Relaxed surfaces of MgGeAs2 (I-42d)

Miller indices refer to the conventional cell with roughly a = 6.0 Å, c = 11.1 Å. A slab's termination, or an adsorbate's site, needn't be the most stable one. Unless it was free, the lattice is the bulk crystal's, which may come from another functional.

A (100) slab (32 As, 16 Ge and 16 Mg atoms), relaxed in r2SCAN:
64
Lattice="11.0997 0 0 0 11.9259 0 0 0 26.2459" pbc="T T F"
As 4.937 4.022 7.153
As 8.938 4.922 7.153
As 6.437 2.057 7.331
As 7.438 6.888 7.331
Ge 8.601 9.013 8.439
Ge 5.274 11.857 8.439
Ge 8.074 3.243 8.818
Ge 5.801 5.701 8.818
Mg 3.218 3.185 8.876
Mg 10.656 5.76 8.876
Mg 3.69 9.709 9.081
Mg 10.185 11.161 9.081
As 6.937 10.435 9.734
As 9.609 1.66 9.978
As 4.266 7.284 9.978
As 4.137 1.234 10.197
As 1.387 4.472 10.18
As 9.737 7.711 10.197
As 1.387 10.435 10.251
As 6.937 4.472 10.519
Ge 11.066 2.943 11.533
Ge 2.808 6.001 11.533
Mg 5.749 8.961 11.56
Mg 8.126 11.909 11.56
Ge 2.706 0.027 11.68
Ge 0.069 8.917 11.68
Mg 5.362 2.887 11.769
Mg 8.512 6.057 11.769
As 1.312 1.526 12.953
As 1.463 7.418 12.953
As 9.616 10.269 13.072
As 4.258 10.601 13.072
As 9.808 4.306 13.174
As 4.066 4.638 13.174
As 6.862 1.455 13.293
As 7.012 7.489 13.293
Mg 10.912 0.094 14.477
Mg 2.962 8.85 14.477
Ge 8.256 2.954 14.566
Ge 5.619 5.99 14.566
Ge 5.517 0.038 14.713
Mg 2.576 2.998 14.686
Mg 0.199 5.946 14.686
Ge 8.358 8.906 14.713
As 1.387 10.435 15.727
As 9.687 1.748 16.049
As 6.937 4.472 15.995
As 4.188 7.197 16.049
As 6.937 10.435 16.066
As 4.059 1.321 16.268
As 9.815 7.623 16.268
As 1.387 4.472 16.512
Mg 4.635 3.746 17.165
Mg 9.24 5.199 17.165
Mg 5.106 9.148 17.37
Ge 0.251 9.206 17.428
Ge 2.524 11.664 17.428
Mg 8.768 11.723 17.37
Ge 10.824 3.05 17.807
Ge 3.051 5.894 17.807
As 0.887 0.925 18.915
As 1.888 8.019 18.915
As 3.388 9.985 19.093
As 10.487 10.885 19.093
